Relaxed structures: I4/mcm RbN3(100) on I-42d CuGaS2(101)

2 cells of RbN3(100) on 3 of CuGaS2(101), with [010] along [11-1]; the film is strained by +2.9% and −1.5% in the plane and +0.8% along its normal. The learned potential PET-MAD placed the film on the substrate, for up to three pairs of terminations. DFT then relaxed up to 6 Å on each side of the interface, with the rest of the substrate held and the rest of the film rigid, and the same atoms of each slab alone.

The interface (30 Cu, 30 Ga, 72 N, 24 Rb and 60 S atoms), relaxed in r2SCAN+rVV10:
216
Lattice="-2.6528 5.8653 0 -13.2638 -5.8653 0 0 0 56" pbc="T T F"
S -12.258 1.563 7.203
S -6.952 1.563 7.203
S -1.647 1.563 7.203
Cu -13.337 -5.598 7.757
Cu -10.684 0.267 7.757
Cu -5.378 0.267 7.757
Cu -13.569 -3.011 8.409
Cu -8.263 -3.011 8.409
Cu -5.611 2.854 8.409
S -14.495 -0.915 8.709
S -9.19 -0.915 8.709
S -3.884 -0.915 8.709
Ga -13.179 0.956 9.16
Ga -7.873 0.956 9.16
Ga -2.568 0.956 9.16
S -11.903 -3.18 9.866
S -9.251 2.685 9.866
S -3.945 2.685 9.866
Ga -10.619 -1.379 10.455
Ga -5.313 -1.379 10.455
Ga -2.66 4.486 10.455
S -11.946 0.38 11.04
S -6.64 0.38 11.04
S -1.335 0.38 11.04
Cu -13.263 -3.727 11.617
Cu -10.61 2.138 11.617
Cu -5.305 2.138 11.617
S -14.588 -1.967 12.216
S -9.282 -1.967 12.216
S -6.629 3.899 12.216
Cu -13.264 -0.2 12.808
Cu -7.958 -0.2 12.808
Cu -2.653 -0.2 12.808
S -11.937 -4.301 13.397
S -9.285 1.565 13.397
S -3.979 1.565 13.397
Ga -10.611 -2.533 13.991
Ga -7.958 3.332 13.991
Ga -2.653 3.332 13.991
S -11.94 -0.767 14.582
S -6.634 -0.767 14.582
S -3.982 5.098 14.582
Ga -13.264 -4.866 15.174
Ga -10.611 0.999 15.174
Ga -5.306 0.999 15.174
S -9.285 -3.099 15.767
S -6.632 2.767 15.767
S -1.326 2.767 15.767
Cu -13.264 -1.333 16.357
Cu -7.958 -1.333 16.357
Cu -5.306 4.532 16.357
S -14.588 0.433 16.948
S -9.282 0.433 16.948
S -3.977 0.433 16.948
Cu -10.611 -3.666 17.54
Cu -7.958 2.199 17.54
Cu -2.653 2.199 17.54
S -11.937 -1.901 18.129
S -6.632 -1.901 18.129
S -3.979 3.964 18.129
Ga -10.611 -0.134 18.723
Ga -5.306 -0.134 18.723
Ga -2.653 5.732 18.723
S -11.94 1.633 19.314
S -6.634 1.633 19.314
S -1.329 1.633 19.314
Ga -13.264 -2.466 19.905
Ga -7.958 -2.466 19.905
Ga -5.306 3.399 19.905
S -14.59 -0.699 20.499
S -9.285 -0.699 20.499
S -3.979 -0.699 20.499
Cu -13.264 1.066 21.088
Cu -7.958 1.066 21.088
Cu -2.653 1.066 21.088
S -11.935 -3.033 21.68
S -9.282 2.832 21.68
S -3.977 2.832 21.68
Cu -10.611 -1.267 22.271
Cu -5.306 -1.267 22.271
Cu -2.653 4.599 22.271
S -11.937 0.499 22.861
S -6.632 0.499 22.861
S -1.326 0.499 22.861
Ga -13.264 -3.599 23.454
Ga -10.611 2.266 23.454
Ga -5.306 2.266 23.454
S -14.593 -1.833 24.046
S -9.287 -1.833 24.046
S -6.634 4.032 24.046
Ga -13.254 -0.071 24.634
Ga -7.955 -0.064 24.636
Ga -2.644 -0.076 24.637
S -11.931 -4.184 25.224
S -9.269 1.71 25.22
S -3.987 1.683 25.248
Cu -10.62 -2.408 25.814
Cu -7.95 3.477 25.845
Cu -2.639 3.444 25.883
S -11.929 -0.632 26.388
S -6.62 -0.603 26.406
S -4.009 5.21 26.428
Cu -13.136 -4.888 27.037
Cu -10.587 1.111 26.978
Cu -5.276 1.152 27.103
S -14.396 -3.02 27.492
S -9.244 -2.976 27.536
S -6.658 2.899 27.649
Ga -13.213 -1.149 28.22
Ga -8.003 -1.135 28.152
Ga -2.692 -1.164 28.253
Ga -3.013 2.542 28.602
S -9.373 0.558 28.817
S -14.586 0.507 28.911
S -3.992 0.572 28.941
Ga -10.653 -3.534 29.224
Ga -8.176 2.41 29.284
S -3.9 4.091 29.847
S -11.832 -1.747 29.87
S -6.716 -1.67 29.902
N -9.7 -3.76 31.011
N -7.524 1.899 31.144
N -12.108 1.249 31.796
Rb -9.194 -0.887 31.928
N -14.738 -1.626 31.972
N -3.225 -1.293 32.129
N -8.08 2.402 32.072
Rb -2.326 1.472 32.291
Rb -5.598 0.089 32.429
N -15.161 -0.696 32.528
N -11.842 0.478 32.622
Rb -12.304 -2.872 32.73
N -5.386 3.673 32.683
N -8.61 2.869 32.988
N -12.937 -5.615 33.107
N -4.89 2.758 33.249
N -7.792 0.083 34.517
N -10.051 -2.671 34.569
N -14.312 -2.749 34.849
N -3.657 0.104 34.822
Rb -10.267 1.659 35.277
Rb -3.653 4.543 35.311
N -10.478 -1.957 35.403
N -7.404 -0.622 35.378
Rb -13.63 0.174 35.484
Rb -6.899 3.053 35.542
N -13.943 -3.545 35.632
N -3.968 0.905 35.622
N -7.015 -1.326 36.238
N -10.911 -1.239 36.231
N -13.567 -4.346 36.411
N -4.285 1.711 36.422
N -15.226 -1.269 37.673
N -11.964 1.595 37.663
N -8.595 1.664 37.673
N -5.332 4.527 37.663
Rb -12.253 -2.765 38.524
Rb -5.621 0.167 38.524
N -15.246 -0.565 38.618
N -11.934 0.905 38.618
N -8.614 2.368 38.618
N -5.302 3.838 38.618
Rb -8.946 -1.303 38.713
Rb -2.314 1.629 38.713
N -15.265 0.137 39.565
N -11.9 0.212 39.572
N -8.633 3.069 39.565
N -5.268 3.145 39.572
N -13.954 -2.804 40.816
N -10.584 -2.735 40.825
N -7.322 0.129 40.816
N -3.952 0.198 40.825
Rb -10.264 1.634 41.676
Rb -3.632 4.566 41.676
N -13.924 -3.494 41.77
N -10.604 -2.031 41.77
N -7.292 -0.561 41.77
N -3.972 0.901 41.77
Rb -13.588 0.163 41.866
Rb -6.956 3.096 41.866
N -13.89 -4.186 42.724
N -10.623 -1.33 42.717
N -7.258 -1.254 42.724
N -3.991 1.603 42.717
N -15.226 -1.269 43.977
N -11.964 1.595 43.968
N -8.595 1.664 43.977
N -5.332 4.527 43.968
N -15.405 -0.515 44.858
N -11.767 0.857 44.858
N -8.773 2.418 44.858
N -5.135 3.789 44.858
Rb -12.253 -2.759 44.959
Rb -5.621 0.173 44.959
Rb -8.938 -1.294 45.067
Rb -2.306 1.639 45.067
N -12.935 -5.622 45.74
N -6.303 -2.69 45.74
N -11.566 0.112 45.747
N -4.934 3.044 45.747
N -10.258 -2.881 47.334
N -14.257 -2.635 47.346
N -3.626 0.052 47.334
N -7.625 0.297 47.346
N -13.869 -3.515 48.038
N -10.629 -2 48.035
N -7.237 -0.582 48.038
Rb -13.572 0.172 48.002
N -3.997 0.933 48.035
Rb -10.263 1.645 48.026
Rb -6.94 3.105 48.002
Rb -3.631 4.577 48.026
N -13.487 -4.387 48.713
N -6.855 -1.455 48.713
N -10.995 -1.13 48.721
N -4.363 1.802 48.721

The strained slab of I4/mcm RbN3(100) alone (72 N and 24 Rb atoms), relaxed in r2SCAN+rVV10:
96
Lattice="-2.6528 5.8653 0 -13.2638 -5.8653 0 0 0 30.24" pbc="T T F"
N -9.703 -4.049 6.589
N -14.828 -1.489 6.592
N -3.071 -1.117 6.589
N -8.196 1.444 6.591
Rb -12.266 -2.769 7.32
Rb -8.952 -1.302 7.339
N -15.211 -0.612 7.261
Rb -5.634 0.163 7.319
N -11.976 0.939 7.26
Rb -2.32 1.631 7.34
N -8.579 2.321 7.261
N -5.344 3.871 7.261
N -12.947 -5.589 7.946
N -6.316 -2.657 7.946
N -11.591 0.051 7.947
N -4.959 2.983 7.948
N -10.28 -2.801 9.6
N -14.257 -2.736 9.603
N -3.648 0.131 9.6
N -7.625 0.197 9.603
Rb -10.281 1.63 10.235
Rb -3.649 4.563 10.235
N -13.936 -3.507 10.433
N -10.603 -2.03 10.428
N -7.304 -0.575 10.433
Rb -13.599 0.164 10.366
N -3.971 0.903 10.429
Rb -6.967 3.096 10.366
N -13.614 -4.282 11.258
N -10.928 -1.255 11.253
N -6.982 -1.349 11.258
N -4.296 1.678 11.253
N -15.238 -1.268 12.614
N -11.976 1.596 12.605
N -8.606 1.665 12.614
N -5.344 4.528 12.605
Rb -12.264 -2.764 13.465
Rb -5.633 0.168 13.465
N -15.258 -0.564 13.559
N -11.945 0.906 13.559
N -8.626 2.369 13.559
N -5.313 3.839 13.559
Rb -8.957 -1.302 13.655
Rb -2.325 1.63 13.655
N -15.277 0.138 14.506
N -11.911 0.214 14.513
N -8.645 3.07 14.506
N -5.28 3.146 14.513
N -13.965 -2.803 15.757
N -10.595 -2.734 15.766
N -7.333 0.13 15.757
N -3.963 0.199 15.766
Rb -10.275 1.635 16.618
Rb -3.643 4.567 16.618
N -13.935 -3.493 16.712
N -10.615 -2.03 16.712
N -7.303 -0.56 16.712
N -3.983 0.902 16.712
Rb -13.599 0.164 16.807
Rb -6.967 3.097 16.807
N -13.901 -4.186 17.665
N -10.634 -1.329 17.658
N -7.269 -1.253 17.665
N -4.002 1.604 17.658
N -15.238 -1.268 18.919
N -11.976 1.596 18.909
N -8.606 1.665 18.919
N -5.344 4.528 18.909
N -15.416 -0.514 19.799
N -11.778 0.858 19.799
N -8.784 2.419 19.799
N -5.146 3.79 19.799
Rb -12.264 -2.759 19.9
Rb -5.633 0.174 19.9
Rb -8.949 -1.293 20.008
Rb -2.317 1.64 20.008
N -12.946 -5.621 20.681
N -6.314 -2.689 20.681
N -11.578 0.112 20.688
N -4.946 3.045 20.688
N -10.269 -2.88 22.276
N -14.268 -2.635 22.287
N -3.637 0.053 22.276
N -7.637 0.298 22.287
Rb -13.583 0.173 22.943
Rb -6.951 3.106 22.943
N -13.88 -3.514 22.98
N -10.64 -1.999 22.977
N -7.248 -0.581 22.98
N -4.008 0.934 22.977
Rb -10.274 1.646 22.967
Rb -3.643 4.578 22.967
N -13.498 -4.386 23.654
N -6.867 -1.454 23.654
N -11.006 -1.129 23.663
N -4.374 1.803 23.663

The interface (30 Cu, 30 Ga, 72 N, 24 Rb and 60 S atoms), relaxed in r2SCAN+rVV10:
216
Lattice="-2.6528 5.8653 0 -13.2638 -5.8653 0 0 0 56" pbc="T T F"
S -14.59 -0.834 7.183
S -9.284 -0.834 7.183
S -3.979 -0.834 7.183
S -11.998 -3.13 8.17
S -9.345 2.735 8.17
S -4.04 2.735 8.17
Ga -13.644 0.771 8.308
Ga -8.339 0.771 8.308
Ga -3.034 0.771 8.308
Ga -10.619 -1.472 8.862
Ga -5.313 -1.472 8.862
Ga -2.661 4.394 8.862
S -11.863 0.371 9.591
S -6.557 0.371 9.591
S -1.252 0.371 9.591
Cu -13.165 -3.69 10.051
Cu -10.512 2.175 10.051
Cu -5.207 2.175 10.051
S -14.603 -1.992 10.693
S -9.297 -1.992 10.693
S -6.644 3.873 10.693
Cu -13.297 -0.219 11.274
Cu -7.991 -0.219 11.274
Cu -2.686 -0.22 11.274
S -11.937 -4.296 11.885
S -9.284 1.569 11.885
S -3.979 1.569 11.885
Ga -10.611 -2.533 12.475
Ga -7.958 3.332 12.475
Ga -2.653 3.332 12.475
S -11.94 -0.767 13.066
S -6.634 -0.767 13.066
S -3.982 5.098 13.066
Ga -13.264 -4.866 13.658
Ga -10.611 0.999 13.658
Ga -5.306 0.999 13.658
S -9.285 -3.099 14.251
S -6.632 2.767 14.251
S -1.326 2.767 14.251
Cu -13.264 -1.333 14.84
Cu -7.958 -1.333 14.84
Cu -5.306 4.532 14.84
S -14.588 0.433 15.432
S -9.282 0.433 15.432
S -3.977 0.433 15.432
Cu -10.611 -3.666 16.023
Cu -7.958 2.199 16.023
Cu -2.653 2.199 16.023
S -11.937 -1.901 16.613
S -6.632 -1.901 16.613
S -3.979 3.964 16.613
Ga -10.611 -0.134 17.206
Ga -5.306 -0.134 17.206
Ga -2.653 5.732 17.206
S -11.94 1.633 17.798
S -6.634 1.633 17.798
S -1.329 1.633 17.798
Ga -13.264 -2.466 18.389
Ga -7.958 -2.466 18.389
Ga -5.306 3.399 18.389
S -14.59 -0.699 18.983
S -9.285 -0.699 18.983
S -3.979 -0.699 18.983
Cu -13.264 1.066 19.572
Cu -7.958 1.066 19.572
Cu -2.653 1.066 19.572
S -11.935 -3.033 20.164
S -9.282 2.832 20.164
S -3.977 2.832 20.164
Cu -10.611 -1.267 20.755
Cu -5.306 -1.267 20.755
Cu -2.653 4.599 20.755
S -11.937 0.499 21.345
S -6.632 0.499 21.345
S -1.326 0.499 21.345
Ga -13.264 -3.599 21.938
Ga -10.611 2.266 21.938
Ga -5.306 2.266 21.938
S -14.593 -1.833 22.53
S -9.287 -1.833 22.53
S -6.634 4.032 22.53
Ga -13.264 -0.067 23.121
Ga -7.958 -0.067 23.121
Ga -2.653 -0.067 23.121
S -11.937 -4.165 23.715
S -9.285 1.701 23.715
S -3.979 1.701 23.715
Cu -10.611 -2.4 24.304
Cu -7.958 3.466 24.304
Cu -2.653 3.466 24.304
S -11.915 -0.627 24.888
S -6.629 -0.625 24.879
S -3.983 5.22 24.907
Cu -13.215 -4.783 25.526
Cu -10.6 1.145 25.494
Cu -5.322 1.142 25.486
S -14.555 -2.999 26.042
S -9.263 -2.944 26.052
S -6.673 2.886 26.093
Ga -7.988 -1.141 26.642
Ga -13.196 -1.28 26.663
Ga -5.33 4.625 26.667
S -14.46 0.54 27.249
S -3.975 0.567 27.232
S -9.327 0.592 27.3
Ga -2.576 2.292 27.843
Ga -10.441 -3.58 27.91
Ga -7.98 2.368 27.921
S -6.632 -1.632 28.427
S -3.912 4.091 28.405
S -11.867 -1.829 28.453
Cu -0.258 0.293 28.578
Cu -5.618 0.401 28.703
Cu -10.59 -0.016 29.126
Cu -8.435 -2.044 29.615
Cu -13.105 -3.068 29.741
S -1.639 1.579 29.742
S -11.926 1.734 29.737
S -6.943 1.804 29.821
Cu -4.993 2.775 29.816
N -9.57 -0.808 30.738
N -4.107 2.766 31.621
N -12.669 -3.053 31.747
N -9.806 -1.214 31.831
N -6.628 -0.931 31.912
Rb -9.517 2.044 32.082
Rb -3.24 5.558 32.241
N -3.704 1.899 32.305
N -13.271 -2.339 32.461
N -6.812 0.036 32.538
Rb -6.615 4.025 32.489
Rb -13.133 1.189 32.624
N -9.985 -1.623 32.914
N -3.282 1.05 33.001
N -13.877 -1.618 33.173
N -7.007 1.018 33.175
N -10.988 1.097 34.635
N -4.485 4.023 34.647
N -12.605 -4.726 34.691
N -5.854 -1.928 34.774
Rb -8.469 -0.482 35.309
Rb -1.922 2.559 35.311
Rb -11.835 -1.809 35.484
N -14.896 0.369 35.505
Rb -5.194 1.049 35.52
N -11.413 1.82 35.461
N -4.824 4.77 35.492
N -8.189 3.163 35.599
N -9.192 -3.322 36.284
N -14.529 -0.403 36.314
N -2.513 -0.345 36.334
N -7.87 2.382 36.423
N -13.471 -3.307 37.681
N -10.209 -0.444 37.672
N -6.839 -0.375 37.681
N -3.577 2.489 37.672
Rb -13.151 1.061 38.532
Rb -6.519 3.994 38.532
N -13.491 -2.604 38.626
N -10.179 -1.133 38.626
N -6.859 0.329 38.626
N -3.547 1.799 38.626
Rb -9.843 2.524 38.722
Rb -3.211 5.456 38.722
N -13.51 -1.902 39.573
N -10.145 -1.826 39.58
N -6.878 1.031 39.573
N -3.513 1.107 39.58
N -12.199 -4.843 40.824
N -5.567 -1.91 40.824
N -11.482 1.092 40.834
N -4.85 4.024 40.834
Rb -8.509 -0.405 41.685
Rb -1.877 2.528 41.685
N -14.821 0.333 41.779
N -11.502 1.795 41.779
N -8.189 3.266 41.779
N -4.87 4.728 41.779
Rb -11.833 -1.875 41.874
Rb -5.201 1.057 41.874
N -8.868 -3.368 42.726
N -14.787 -0.36 42.733
N -2.236 -0.435 42.726
N -8.156 2.573 42.733
N -13.471 -3.307 43.986
N -10.209 -0.444 43.976
N -6.839 -0.375 43.986
N -3.577 2.489 43.976
N -13.65 -2.553 44.867
N -10.012 -1.182 44.867
N -7.018 0.38 44.867
N -3.38 1.751 44.867
Rb -13.151 1.067 44.968
Rb -6.519 4 44.968
Rb -9.836 2.533 45.076
Rb -3.204 5.466 45.076
N -13.833 -1.796 45.749
N -7.201 1.137 45.749
N -9.811 -1.927 45.755
N -3.179 1.006 45.755
N -11.155 0.946 47.343
N -4.523 3.878 47.343
N -12.502 -4.674 47.354
N -5.87 -1.741 47.354
Rb -11.816 -1.866 48.011
Rb -8.508 -0.394 48.034
N -14.767 0.312 48.047
Rb -5.184 1.067 48.011
N -11.526 1.827 48.044
Rb -1.876 2.539 48.034
N -8.135 3.244 48.047
N -4.894 4.76 48.044
N -9.239 -3.169 48.73
N -14.385 -0.56 48.721
N -2.608 -0.236 48.73
N -7.753 2.372 48.721
